Relaxed point defects in PrRhO3 (Pnma)

Each is one defect in a periodic cell, named by the atoms that it adds and removes. Nearby atoms may have rearranged, and its site needn't be the most stable one. Unless it was free, the lattice is the bulk crystal's, which may come from another functional.

One Pr vacancy (O48Pr15Rh16, charge -3), relaxed in r2SCAN:
79
Lattice="0 0 10.835 -5.8198 -7.8471 5.4175 5.8198 -7.8471 5.4175" pbc="T T T"
Rh -2.892 -3.929 2.726
Pr -0.386 -1.847 2.834
O 1.124 -3.536 3.698
O -1.718 -3.417 4.349
O -0.314 -5.887 4.846
Rh -5.802 -7.85 5.439
Rh -0.018 -3.924 5.39
Pr -2.612 -5.887 5.633
Pr 3.483 -5.888 5.69
O 0.178 -1.97 5.985
O -3.975 -7.661 6.335
O 1.75 -7.421 6.417
O 1.751 -4.352 6.417
O -1.177 -7.479 7.069
O 4.695 -7.505 7.121
O -1.176 -4.294 7.069
O -2.762 -9.844 7.562
O 3.094 -9.823 7.575
Pr 0.359 -5.887 7.969
Rh 2.913 -7.85 8.101
Rh -2.97 -7.844 8.104
Pr -0.46 -9.816 8.242
Pr -0.46 -1.958 8.242
O -2.885 -5.887 8.599
O 2.67 -5.887 8.616
O 1.153 -11.356 9.137
O 1.12 -8.235 9.129
O 1.12 -3.539 9.128
O -4.556 -8.368 9.282
O -1.758 -11.39 9.804
O -1.767 -8.264 9.805
O 4.062 -8.209 9.817
O -1.766 -3.511 9.804
O -0.08 -13.734 10.257
O -0.186 -5.887 10.25
Pr -3.313 -9.853 10.731
Pr 2.477 -9.774 10.699
Rh -5.782 -7.82 10.835
Rh -0.015 -7.834 10.836
Rh -0.015 -3.94 10.835
Rh 0.017 -11.772 10.856
Pr -2.544 -5.887 10.851
Pr 3.393 -5.888 10.853
O 0.151 -9.79 11.394
O 0.152 -1.985 11.394
O 1.845 -11.958 11.751
O 1.768 -7.412 11.84
O 1.767 -4.363 11.84
O -4.04 -7.429 11.882
O -1.124 -12.117 12.538
O -1.162 -7.408 12.506
O 4.669 -7.439 12.532
O -1.161 -4.365 12.507
O -2.726 -9.799 12.992
O 3.058 -9.777 12.98
Pr 0.418 -5.887 13.438
Rh -2.906 -11.772 13.518
Rh 2.849 -11.777 13.52
Rh -2.893 -7.846 13.56
Rh 2.897 -7.812 13.553
Rh 2.896 -3.961 13.551
Pr -0.386 -9.928 13.669
O -3.085 -5.887 14.159
O 2.73 -5.887 14.22
O 1.123 -8.238 14.532
O -4.667 -8.266 14.554
O 1.264 -11.254 14.7
O -1.758 -11.415 15.233
O -1.718 -8.359 15.184
O 4.061 -8.233 15.223
O -0.157 -13.734 15.739
Pr -3.342 -9.846 16.116
Pr 2.507 -9.768 16.148
Rh -0.019 -7.849 16.225
Rh 0.038 -11.802 16.252
O 0.179 -9.804 16.82
O 1.78 -12.191 17.3
O -1.15 -12.182 17.949
Pr 0.432 -13.734 18.817

One Pr vacancy (O48Pr15Rh16, charge -2, atomic moments summing to 1 μB), loosely relaxed in r2SCAN:
79
Lattice="0 0 10.835 -5.8198 -7.8471 5.4175 5.8198 -7.8471 5.4175" pbc="T T T"
Rh -2.894 -3.928 2.725
Pr -0.386 -1.849 2.824
O 1.128 -3.54 3.701
O -1.717 -3.417 4.344
O -0.308 -5.888 4.867
Rh -5.8 -7.848 5.446
Rh -0.02 -3.92 5.389
Pr -2.622 -5.887 5.626
Pr 3.471 -5.887 5.689
O 0.175 -1.953 5.959
O -3.976 -7.663 6.344
O 1.746 -7.43 6.42
O 1.746 -4.344 6.421
O -1.18 -7.486 7.066
O 4.692 -7.507 7.118
O -1.179 -4.288 7.067
O -2.758 -9.838 7.579
O 3.091 -9.822 7.58
Pr 0.359 -5.887 7.973
Rh -2.967 -7.838 8.107
Rh 2.913 -7.85 8.1
Pr -0.444 -9.816 8.242
Pr -0.444 -1.959 8.242
O -2.916 -5.887 8.597
O 2.671 -5.887 8.61
O 1.156 -11.362 9.146
O 1.124 -8.231 9.132
O 1.124 -3.544 9.132
O -4.556 -8.362 9.284
O -1.749 -11.396 9.799
O -1.762 -8.262 9.798
O 4.061 -8.193 9.816
O -1.762 -3.512 9.797
O -0.079 -13.734 10.279
O -0.183 -5.887 10.255
Pr -3.294 -9.855 10.731
Pr 2.483 -9.773 10.703
Rh -5.783 -7.803 10.824
Rh -0.015 -7.835 10.834
Rh -0.015 -3.939 10.834
Rh 0.019 -11.772 10.863
Pr -2.537 -5.887 10.862
Pr 3.355 -5.887 10.854
O 0.154 -9.791 11.384
O 0.155 -1.983 11.384
O 1.843 -11.956 11.761
O 1.762 -7.416 11.847
O 1.762 -4.358 11.846
O -4.047 -7.426 11.883
O -1.127 -12.115 12.536
O -1.167 -7.409 12.501
O 4.672 -7.446 12.523
O -1.166 -4.364 12.501
O -2.728 -9.8 12.997
O 3.062 -9.782 12.997
Pr 0.406 -5.887 13.441
Rh -2.907 -11.773 13.517
Rh 2.852 -11.782 13.524
Rh 2.899 -3.96 13.549
Rh -2.894 -7.846 13.56
Rh 2.9 -7.813 13.552
Pr -0.386 -9.926 13.659
O -3.083 -5.887 14.152
O 2.735 -5.886 14.203
O 1.127 -8.234 14.536
O -4.663 -8.26 14.563
O 1.264 -11.26 14.702
O -1.758 -11.43 15.233
O -1.717 -8.358 15.178
O 4.071 -8.226 15.218
O -0.16 -13.734 15.735
Pr -3.337 -9.848 16.121
Pr 2.526 -9.766 16.149
Rh 0.036 -11.819 16.241
Rh -0.021 -7.856 16.224
O 0.176 -9.822 16.794
O 1.773 -12.194 17.301
O -1.147 -12.175 17.94
Pr 0.43 -13.734 18.839

One Rh vacancy (O48Pr16Rh15, charge -3), loosely relaxed in r2SCAN:
79
Lattice="0 0 10.835 -5.8198 -7.8471 5.4175 5.8198 -7.8471 5.4175" pbc="T T T"
Pr -0.42 -1.892 2.63
O 1.117 -3.495 3.697
O -1.731 -3.458 4.357
O -0.213 -5.88 4.852
Rh -0.008 -3.905 5.417
Rh 0.001 -0.001 5.417
Pr 3.49 -6.027 5.549
Pr -2.541 -5.943 5.524
O 0.148 -1.958 6.078
O 1.802 -4.365 6.4
O -3.943 -7.537 6.533
O 1.764 -7.46 6.456
O -1.204 -4.395 7.044
O -1.118 -7.471 7.129
O 4.562 -7.522 7.183
O -2.752 -9.817 7.545
O 3.041 -9.801 7.601
Pr 0.428 -5.861 7.958
Rh -2.909 -3.924 8.125
Rh 2.911 -3.925 8.125
Pr -0.431 -9.834 8.247
Rh -2.856 -7.864 8.167
Rh 2.873 -7.834 8.2
Pr -0.439 -1.803 8.437
O -3.094 -5.89 8.685
O 2.696 -5.871 8.741
O -4.683 -8.265 9.134
O 1.13 -3.509 9.112
O 1.162 -11.364 9.171
O 1.1 -8.299 9.162
O -1.744 -11.347 9.807
O -1.772 -3.532 9.81
O -1.753 -8.327 9.886
O 4.038 -8.224 9.862
O -0.226 -5.936 10.182
O -0.038 -13.667 10.466
Pr -3.383 -9.843 10.696
Pr 2.503 -9.796 10.723
Rh 0.001 -7.848 10.835
Rh -0.004 -3.972 10.801
Rh 0.006 -11.726 10.868
Pr -2.502 -5.902 10.945
Pr 3.385 -5.854 10.973
O 0.04 -2.03 11.203
O 0.228 -9.761 11.486
O -4.037 -7.472 11.808
O 1.755 -7.37 11.784
O 1.774 -12.165 11.858
O 1.746 -4.35 11.862
O -1.098 -7.398 12.506
O 4.684 -7.432 12.535
O -1.16 -4.333 12.497
O -1.128 -12.188 12.556
O -2.694 -9.826 12.928
O 3.096 -9.806 12.983
Pr 0.441 -13.893 13.231
Pr 0.433 -5.863 13.422
Rh -2.872 -7.862 13.468
Rh 2.858 -7.833 13.503
Rh -2.909 -3.924 13.543
Rh 2.911 -3.925 13.543
Pr -0.426 -9.836 13.71
O -3.039 -5.895 14.067
O 2.754 -5.879 14.123
O -4.56 -8.174 14.487
O 1.119 -8.226 14.54
O 1.205 -11.303 14.623
O 3.945 -8.16 15.136
O -1.762 -8.237 15.213
O -1.8 -11.332 15.268
O -0.146 -13.739 15.591
Pr 2.542 -9.754 16.144
Pr -3.488 -9.67 16.12
Rh 0.01 -11.791 16.251
Rh 0.001 -7.848 16.252
O 0.215 -9.817 16.815
O 1.733 -12.238 17.31
O -1.115 -12.201 17.972
Pr 0.422 -13.804 19.039

One interstitial O atom (O49Pr16Rh16, charge -2), loosely relaxed in r2SCAN:
81
Lattice="0 0 10.835 -5.8198 -7.8471 5.4175 5.8198 -7.8471 5.4175" pbc="T T T"
Rh 2.871 -3.905 2.737
Pr -0.434 -1.938 2.823
O 1.116 -3.472 3.761
O -1.781 -3.519 4.403
O -0.244 -5.897 4.927
Rh -5.665 -7.803 5.527
Rh -0.018 -3.917 5.453
Pr 3.266 -6.026 5.598
Pr -2.609 -5.829 5.611
O 0.134 -1.969 6.059
O -3.838 -7.768 6.405
O 1.73 -4.367 6.44
O 1.698 -7.531 6.516
O -1.157 -7.477 7.144
O 4.734 -7.431 7.192
O -1.092 -4.302 7.18
O -2.724 -9.827 7.553
O 3.067 -9.818 7.584
Pr 0.41 -5.905 8.032
Rh 2.895 -3.973 8.101
Rh -2.891 -7.887 8.162
Rh 2.919 -7.869 8.19
Rh -2.794 -3.883 8.228
Pr -0.407 -9.778 8.275
Pr -0.401 -1.915 8.362
O -3.041 -5.889 8.671
O 2.721 -5.912 8.726
O 1.12 -11.432 9.083
O 1.171 -8.263 9.192
O -4.689 -8.236 9.166
O 1.161 -3.545 9.176
O -0.976 -13.444 9.502
O -1.825 -11.024 9.705
O 4.038 -8.279 9.882
O -1.775 -8.146 9.897
O -1.696 -3.488 9.951
O -0.138 -5.901 10.308
Rh -0.272 -12.001 10.554
Pr 2.44 -9.881 10.809
Pr -3.372 -9.738 10.759
Rh 0.022 -7.87 10.876
Rh 5.803 -7.864 10.87
Pr -2.439 -5.887 10.942
Rh 0.034 -3.937 10.885
Pr 3.313 -5.936 11.016
O 0.785 -13.715 11.052
O 0.145 -9.863 11.333
O 0.18 -1.988 11.404
O -4.023 -7.476 11.841
O 1.763 -7.491 11.923
O 1.772 -4.383 11.888
O 1.968 -11.928 12.036
O -1.221 -12.206 12.418
O -1.136 -7.48 12.528
O 4.672 -7.451 12.583
O -1.123 -4.305 12.555
O -2.735 -9.845 13.002
O 3.133 -9.771 13.089
Pr 0.471 -13.6 13.423
Pr 0.324 -5.895 13.5
Rh -2.905 -3.938 13.533
Pr -0.39 -9.861 13.576
Rh -2.881 -7.87 13.558
Rh 2.899 -7.82 13.637
O -2.98 -5.906 14.106
O 2.512 -5.87 14.133
O 1.166 -11.393 14.579
O 1.129 -8.292 14.612
O -4.611 -8.224 14.619
O -1.716 -11.417 15.169
O -1.702 -8.367 15.167
O 4.081 -8.219 15.328
O -0.191 -13.757 15.725
Pr -3.288 -9.888 16.122
Pr 2.477 -9.823 16.148
Rh -0.008 -11.785 16.251
Rh -0.044 -7.879 16.273
O 0.144 -9.837 16.819
O 1.802 -12.141 17.228
O -1.188 -12.186 17.898
Pr 0.512 -13.727 18.748

One interstitial O atom (O49Pr16Rh16, charge -1, atomic moments summing to 1 μB), loosely relaxed in r2SCAN:
81
Lattice="0 0 10.835 -5.8198 -7.8471 5.4175 5.8198 -7.8471 5.4175" pbc="T T T"
Rh 2.893 -3.906 2.756
Pr -0.421 -1.945 2.822
O 1.136 -3.474 3.774
O -1.766 -3.507 4.394
O -0.245 -5.896 4.924
Rh -5.69 -7.807 5.51
Rh -0.018 -3.919 5.451
Pr 3.256 -6.011 5.614
Pr -2.598 -5.854 5.606
O 0.138 -1.972 6.049
O -3.853 -7.785 6.402
O 1.7 -7.527 6.513
O 1.727 -4.37 6.454
O -1.159 -7.477 7.138
O 4.722 -7.44 7.182
O -1.117 -4.309 7.163
O -2.719 -9.834 7.565
O 3.071 -9.819 7.584
Pr 0.403 -5.903 8.03
Rh 2.898 -3.968 8.111
Pr -0.4 -9.767 8.24
Rh -2.895 -7.892 8.154
Rh 2.918 -7.87 8.184
Rh -2.834 -3.891 8.196
Pr -0.407 -1.925 8.337
O -3.056 -5.893 8.66
O 2.723 -5.911 8.72
O 1.134 -11.414 9.092
O 1.169 -8.264 9.191
O -4.691 -8.227 9.165
O 1.159 -3.55 9.17
O -0.936 -13.326 9.557
O -1.793 -11.059 9.728
O 4.049 -8.269 9.871
O -1.775 -8.158 9.886
O -1.707 -3.512 9.902
O -0.133 -5.916 10.317
Rh -0.177 -11.946 10.63
Pr 2.472 -9.855 10.79
Pr -3.374 -9.738 10.76
Rh 0.016 -7.88 10.873
Rh 5.804 -7.865 10.873
Pr -2.447 -5.898 10.938
Rh 0.027 -3.944 10.873
Pr 3.306 -5.925 11.017
O 0.749 -13.755 11.069
O 0.123 -9.886 11.323
O 0.147 -1.987 11.377
O -4.022 -7.484 11.842
O 1.759 -7.496 11.923
O 1.769 -4.36 11.907
O 1.933 -11.927 11.966
O -1.204 -12.211 12.445
O -1.136 -7.485 12.53
O -1.127 -4.308 12.546
O 4.667 -7.45 12.581
O -2.739 -9.843 13.009
O 3.121 -9.776 13.077
Pr 0.448 -13.649 13.479
Pr 0.34 -5.895 13.5
Rh -2.896 -3.938 13.537
Pr -0.395 -9.85 13.609
Rh -2.885 -7.867 13.561
Rh 2.902 -7.824 13.631
O -2.995 -5.903 14.108
O 2.548 -5.876 14.144
O 1.16 -11.397 14.574
O 1.135 -8.285 14.612
O -4.629 -8.217 14.606
O -1.718 -11.414 15.181
O -1.712 -8.356 15.178
O 4.084 -8.202 15.324
O -0.198 -13.755 15.756
Pr -3.296 -9.888 16.126
Pr 2.487 -9.822 16.145
Rh -0.005 -11.781 16.256
Rh -0.04 -7.876 16.269
O 0.163 -9.833 16.805
O 1.802 -12.15 17.236
O -1.182 -12.182 17.905
Pr 0.507 -13.73 18.735

One interstitial Pr atom (O48Pr17Rh16, charge +3), loosely relaxed in r2SCAN:
81
Lattice="0 0 10.835 -5.8198 -7.8471 5.4175 5.8198 -7.8471 5.4175" pbc="T T T"
Pr -0.314 -1.884 2.747
O 1.204 -3.389 3.762
O -1.63 -3.42 4.282
O 0.026 -5.885 4.82
Pr -2.208 -5.885 5.306
Pr 3.294 -5.885 5.4
Rh 0.069 -3.886 5.379
O 0.222 -1.989 5.961
O -3.842 -7.609 6.151
O 1.773 -7.432 6.433
O 1.773 -4.337 6.433
O -1.121 -7.487 7.026
O 4.69 -7.389 7.028
O -1.121 -4.282 7.025
O -2.774 -9.797 7.52
O 3.168 -9.753 7.581
Rh -2.866 -7.86 8.034
Pr 0.301 -5.884 8.02
Rh -2.867 -3.91 8.034
Rh 2.823 -7.838 8.116
Rh 2.824 -3.932 8.116
Rh -2.922 -11.684 8.167
Pr -0.436 -9.798 8.211
Pr -0.437 -1.973 8.211
O -2.887 -5.885 8.539
O 2.523 -5.885 8.828
O -4.755 -7.944 9.046
O 1.176 -11.326 9.063
O 1.128 -8.262 9.11
O 1.129 -3.508 9.11
O -1.787 -8.218 9.737
O -1.787 -3.552 9.737
O -1.771 -11.366 9.844
O 4.004 -7.982 9.895
O -0.118 -13.733 10.232
O -0.224 -5.885 10.304
Pr 2.536 -9.759 10.625
Rh 0.041 -11.727 10.715
Pr -3.276 -9.762 10.746
Rh -0.025 -7.858 10.784
Rh -0.025 -3.912 10.784
Rh -5.787 -7.889 10.914
Pr -2.543 -5.885 10.861
O 0.186 -9.807 11.304
O 0.185 -1.963 11.305
Pr 3.2 -5.885 11.477
O 1.977 -12.009 11.57
O -3.998 -7.529 11.832
O 1.646 -7.519 11.939
O 1.646 -4.251 11.939
O -1.128 -12.229 12.445
O -1.161 -7.488 12.446
O -1.161 -4.28 12.445
Pr 0.989 -13.734 12.594
O 4.714 -7.57 12.639
O 3.045 -9.82 12.937
O -2.651 -9.865 12.998
Pr 0.313 -5.885 13.363
Rh -2.86 -7.901 13.499
Rh -2.86 -3.869 13.499
Pr -0.313 -9.887 13.582
Rh 2.897 -7.934 13.584
O -2.957 -5.885 13.968
O 2.691 -5.885 13.962
Pr -1.068 -13.731 14.332
O 1.066 -11.674 14.465
O -4.645 -8.293 14.48
O 1.204 -8.381 14.597
O -1.629 -8.352 15.117
O -1.816 -11.635 15.313
O 4.048 -8.253 15.261
Pr -3.285 -9.859 16.043
Rh -5.781 -7.892 16.132
Pr 2.545 -9.856 16.165
Rh 0.069 -7.883 16.215
Rh 0.034 -11.727 16.332
O -0.171 -13.732 16.379
O 0.223 -9.781 16.797
O 1.822 -12.089 17.249
O -1.105 -12.046 18.056
Pr 0.516 -13.732 18.794

One interstitial Pr atom (O48Pr17Rh16, charge +2, atomic moments summing to 1 μB), loosely relaxed in r2SCAN:
81
Lattice="0 0 10.835 -5.8198 -7.8471 5.4175 5.8198 -7.8471 5.4175" pbc="T T T"
Pr -0.325 -1.864 2.756
O 1.191 -3.374 3.754
O -1.63 -3.401 4.288
O 0.022 -5.885 4.805
Pr -2.203 -5.885 5.311
Pr 3.31 -5.885 5.401
Rh 0.069 -3.885 5.372
Rh 0.033 -0.044 5.504
O 0.223 -1.99 5.971
O -3.824 -7.602 6.147
O 1.775 -7.427 6.416
O 1.775 -4.342 6.416
O -1.106 -7.483 7.022
O 4.704 -7.388 7.028
O -1.107 -4.285 7.022
O -2.773 -9.799 7.51
O 3.164 -9.749 7.574
Rh -2.858 -7.861 8.021
Pr 0.308 -5.884 8.018
Rh -2.86 -3.909 8.022
Rh 2.82 -7.832 8.118
Rh 2.82 -3.938 8.117
Rh -2.929 -11.682 8.171
Pr -0.444 -9.805 8.216
Pr -0.445 -1.966 8.215
O -2.863 -5.885 8.529
O 2.521 -5.885 8.843
O -4.747 -7.93 9.038
O 1.183 -11.315 9.059
O 1.109 -8.258 9.114
O 1.11 -3.512 9.116
O -1.799 -8.225 9.739
O -1.799 -3.545 9.74
O -1.773 -11.368 9.849
O 4.006 -7.987 9.892
O -0.104 -13.733 10.232
O -0.237 -5.886 10.295
Pr 2.525 -9.75 10.619
Rh 0.048 -11.729 10.721
Pr -3.284 -9.765 10.747
Rh -0.037 -7.86 10.785
Rh -0.037 -3.911 10.785
Pr -2.549 -5.885 10.852
O 0.181 -9.807 11.314
O 0.181 -1.964 11.315
Pr 3.212 -5.886 11.486
O 1.995 -12.016 11.566
O -3.986 -7.525 11.839
O 1.642 -7.515 11.925
O 1.641 -4.256 11.926
O -1.115 -12.23 12.445
O -1.162 -7.48 12.455
O -1.163 -4.289 12.455
Pr 0.998 -13.734 12.605
O 4.704 -7.562 12.651
O 3.045 -9.818 12.927
O -2.655 -9.867 12.992
Pr 0.315 -5.885 13.352
Rh -2.856 -7.902 13.504
Rh -2.857 -3.868 13.503
Pr -0.324 -9.905 13.59
Rh 2.89 -7.935 13.589
O -2.96 -5.884 13.977
O 2.685 -5.885 13.97
Pr -1.069 -13.733 14.332
O 1.072 -11.689 14.457
O -4.637 -8.303 14.475
O 1.19 -8.396 14.589
O -1.63 -8.371 15.124
O -1.814 -11.633 15.311
O 4.048 -8.251 15.266
Pr -3.295 -9.867 16.037
Rh -5.772 -7.889 16.139
Pr 2.536 -9.851 16.165
Rh 0.068 -7.885 16.208
Rh 0.034 -11.727 16.339
O -0.166 -13.733 16.375
O 0.223 -9.78 16.806
O 1.833 -12.092 17.256
O -1.114 -12.054 18.067
Pr 0.52 -13.733 18.793

One interstitial Rh atom (O48Pr16Rh17, charge +3), loosely relaxed in r2SCAN:
81
Lattice="0 0 10.835 -5.8198 -7.8471 5.4175 5.8198 -7.8471 5.4175" pbc="T T T"
Rh 2.897 -3.922 2.738
Pr -0.406 -1.939 2.789
O 1.133 -3.508 3.742
O -1.775 -3.548 4.371
O -0.07 -5.888 4.764
Pr -3.373 -5.886 5.028
Rh 5.799 -7.846 5.435
Rh 0.013 -3.881 5.376
Rh -0.004 -0.061 5.41
Pr 3.345 -5.886 5.532
O 0.163 -1.988 5.973
Rh -1.106 -5.887 6.382
O -4.117 -7.471 6.536
O 1.759 -7.433 6.453
O 1.76 -4.337 6.453
O 4.687 -7.447 7.105
O -1.142 -7.602 7.259
O -1.142 -4.172 7.26
O -2.731 -9.812 7.629
O 3.089 -9.77 7.563
Rh 2.952 -7.854 8.123
Rh -2.914 -7.861 8.175
Pr -0.379 -9.87 8.307
Pr -0.378 -1.902 8.307
Pr 0.718 -5.886 8.359
O -3.084 -5.886 8.73
O 2.99 -5.886 8.716
O 1.184 -11.492 9.165
O 1.206 -8.264 9.18
O -4.671 -8.249 9.168
O 1.206 -3.509 9.18
O -1.759 -11.403 9.82
O -1.73 -8.295 9.82
O 4.072 -8.266 9.805
O -1.729 -3.477 9.82
O -0.066 -13.733 10.229
O -0.186 -5.886 10.462
Pr -3.295 -9.817 10.717
Pr 2.534 -9.814 10.763
Rh -0.02 -11.772 10.852
Rh 0.007 -7.89 10.852
Rh 0.007 -3.881 10.852
Pr -2.52 -5.887 11.006
Pr 3.358 -5.886 11.015
O 0.195 -9.83 11.368
O 0.195 -1.941 11.368
O -4.052 -7.559 11.807
O 1.766 -7.47 11.87
O 1.766 -4.301 11.871
O 1.703 -12.148 11.953
O -1.132 -12.172 12.522
O -1.123 -7.53 12.513
O 4.63 -7.516 12.509
O -1.123 -4.242 12.513
O -2.73 -9.85 12.98
O 3.091 -9.807 13.046
Pr 0.423 -5.886 13.281
Rh -2.866 -11.765 13.54
Rh -2.88 -7.906 13.475
Pr 0.377 -13.733 13.55
Rh 2.906 -11.757 13.592
Pr -0.406 -9.834 13.624
Rh 2.897 -7.85 13.573
O -3.11 -5.886 13.6
O 2.724 -5.886 14.091
O 1.148 -11.372 14.585
O 1.134 -8.265 14.576
O -4.635 -8.128 14.583
O -1.747 -11.354 15.223
O -1.775 -8.226 15.206
O 4.06 -8.217 15.239
O -0.122 -13.734 15.86
Pr 2.525 -9.803 16.135
Rh -0.004 -11.712 16.245
Pr -3.286 -9.805 16.181
Rh 0.013 -7.892 16.21
O 0.165 -9.785 16.807
O 1.768 -12.061 17.225
O -1.19 -12.102 17.926
Pr 0.344 -13.733 18.646
Rh 2.94 -11.714 18.892

One interstitial Rh atom (O48Pr16Rh17, charge +1), loosely relaxed in r2SCAN:
81
Lattice="0 0 10.835 -5.8198 -7.8471 5.4175 5.8198 -7.8471 5.4175" pbc="T T T"
Pr -0.376 -1.919 2.782
O 1.284 -3.441 3.603
O -1.733 -3.46 4.312
O -0.293 -5.924 4.745
Rh 0.067 -3.968 5.229
Pr -2.732 -6.372 5.267
Rh 0.015 -0.026 5.42
Pr 3.375 -5.846 5.475
O 0.176 -2.005 5.931
Rh -2.115 -4.009 6.206
O 1.768 -7.418 6.371
O 1.761 -4.361 6.371
O -4.195 -7.505 6.586
O -1.201 -7.403 7.064
O 4.651 -7.443 7.074
O -2.713 -9.755 7.541
O 3.102 -9.774 7.581
O -1.109 -4.17 7.803
Pr 0.452 -5.91 7.945
Rh 2.913 -11.724 8.116
Rh 2.904 -7.808 8.08
Rh 2.903 -3.937 8.086
Rh -2.913 -7.828 8.181
Pr -0.388 -1.876 8.242
Pr -0.418 -9.793 8.252
O 2.756 -5.871 8.665
O -3.199 -5.899 8.852
O 1.11 -8.141 9.077
O 1.161 -3.497 9.139
O 1.222 -11.268 9.202
O -4.665 -8.249 9.181
O -1.724 -11.382 9.766
O -1.752 -8.256 9.813
O 4.071 -8.151 9.77
O -1.88 -3.492 10.059
O -0.224 -5.861 10.232
O -0.074 -13.731 10.258
Pr -3.322 -9.841 10.678
Pr 2.442 -9.538 10.702
Rh 0.042 -11.76 10.819
Rh -0.03 -7.798 10.799
Rh -0.036 -3.925 10.821
Pr 3.356 -5.852 10.935
Pr -2.509 -5.87 11.082
O 0.149 -9.78 11.347
O 0.153 -1.967 11.361
O 1.762 -7.42 11.828
O 1.766 -4.293 11.786
O 1.707 -12.235 11.889
O -4.074 -7.492 11.853
O -1.138 -12.176 12.492
O -1.132 -7.459 12.5
O 4.674 -7.497 12.526
O -1.118 -4.29 12.55
O -2.722 -9.839 12.942
O 2.995 -9.799 13.109
Pr 0.463 -5.866 13.389
Pr 0.353 -13.761 13.489
Rh -2.893 -7.903 13.474
Rh 2.9 -7.824 13.549
Pr -0.408 -9.818 13.609
Rh 2.847 -11.774 13.84
O -3.124 -5.883 13.876
O 2.779 -5.833 14.039
O 1.114 -8.196 14.527
O 1.093 -11.315 14.643
O -4.576 -8.258 14.639
O -1.766 -11.423 15.198
O -1.733 -8.367 15.165
O 4.044 -8.205 15.216
O -0.15 -13.727 15.764
Pr -3.335 -9.928 16.122
Pr 2.43 -9.689 16.184
Rh -0.02 -7.837 16.218
Rh -0.008 -11.743 16.269
Rh 5.793 -7.855 16.254
O 0.134 -9.783 16.827
O 1.717 -12.129 17.303
O -1.107 -12.154 17.921
Pr 0.377 -13.722 18.792
Rh -2.868 -11.726 18.887

One interstitial Rh atom (O48Pr16Rh17, charge +2, atomic moments summing to 1 μB), loosely relaxed in r2SCAN:
81
Lattice="0 0 10.835 -5.8198 -7.8471 5.4175 5.8198 -7.8471 5.4175" pbc="T T T"
Rh 2.898 -3.918 2.729
Pr -0.409 -1.939 2.802
O 1.134 -3.501 3.74
O -1.774 -3.528 4.368
O 0.035 -5.887 4.723
Pr -3.35 -5.886 5.051
Rh 5.795 -7.847 5.436
Rh -0.002 -3.872 5.394
Rh -0.004 -0.052 5.416
Pr 3.318 -5.886 5.517
O 0.171 -1.97 5.985
Rh -1.087 -5.887 6.345
O -4.115 -7.479 6.534
O 1.757 -7.443 6.456
O 1.757 -4.329 6.457
O 4.679 -7.44 7.102
O -1.127 -7.612 7.253
O -1.126 -4.161 7.253
O -2.728 -9.81 7.626
O 3.088 -9.769 7.555
Rh 2.945 -7.854 8.123
Rh -2.912 -7.862 8.183
Pr -0.382 -9.863 8.304
Pr 0.677 -5.886 8.337
Pr -0.381 -1.909 8.304
O -3.092 -5.886 8.739
O 2.961 -5.886 8.718
O 1.184 -11.488 9.166
O 1.203 -8.268 9.184
O -4.683 -8.246 9.167
O 1.204 -3.505 9.184
O -1.765 -11.4 9.821
O -1.732 -8.294 9.83
O 4.068 -8.264 9.81
O -1.732 -3.478 9.829
O -0.074 -13.733 10.233
O -0.187 -5.886 10.457
Pr -3.31 -9.817 10.708
Pr 2.53 -9.814 10.766
Rh -0.025 -11.772 10.852
Rh 0.007 -7.89 10.855
Rh 0.007 -3.882 10.855
Pr -2.514 -5.887 11.005
Pr 3.36 -5.886 11.013
O 0.191 -9.83 11.377
O 0.191 -1.942 11.377
O -4.05 -7.544 11.809
O 1.772 -7.475 11.862
O 1.772 -4.297 11.862
O 1.705 -12.14 11.951
O -1.14 -12.179 12.519
O -1.12 -7.528 12.517
O 4.639 -7.506 12.516
O -1.12 -4.244 12.517
O -2.732 -9.85 12.972
O 3.093 -9.809 13.043
Pr 0.437 -5.886 13.287
Pr 0.384 -13.733 13.546
Rh -2.873 -11.765 13.54
Rh -2.879 -7.907 13.475
Rh 2.908 -11.758 13.6
Pr -0.41 -9.834 13.637
Rh 2.898 -7.854 13.564
O -3.097 -5.886 13.617
O 2.741 -5.886 14.073
O 1.137 -11.374 14.584
O 1.135 -8.271 14.574
O -4.635 -8.132 14.584
O -1.752 -11.356 15.227
O -1.774 -8.246 15.204
O 4.054 -8.219 15.24
O -0.133 -13.734 15.837
Pr 2.509 -9.802 16.126
Pr -3.289 -9.805 16.184
Rh -0.002 -7.9 16.228
Rh -0.004 -11.722 16.251
O 0.171 -9.803 16.819
O 1.77 -12.075 17.226
O -1.182 -12.112 17.932
Pr 0.354 -13.733 18.657
Rh 2.94 -11.712 18.892
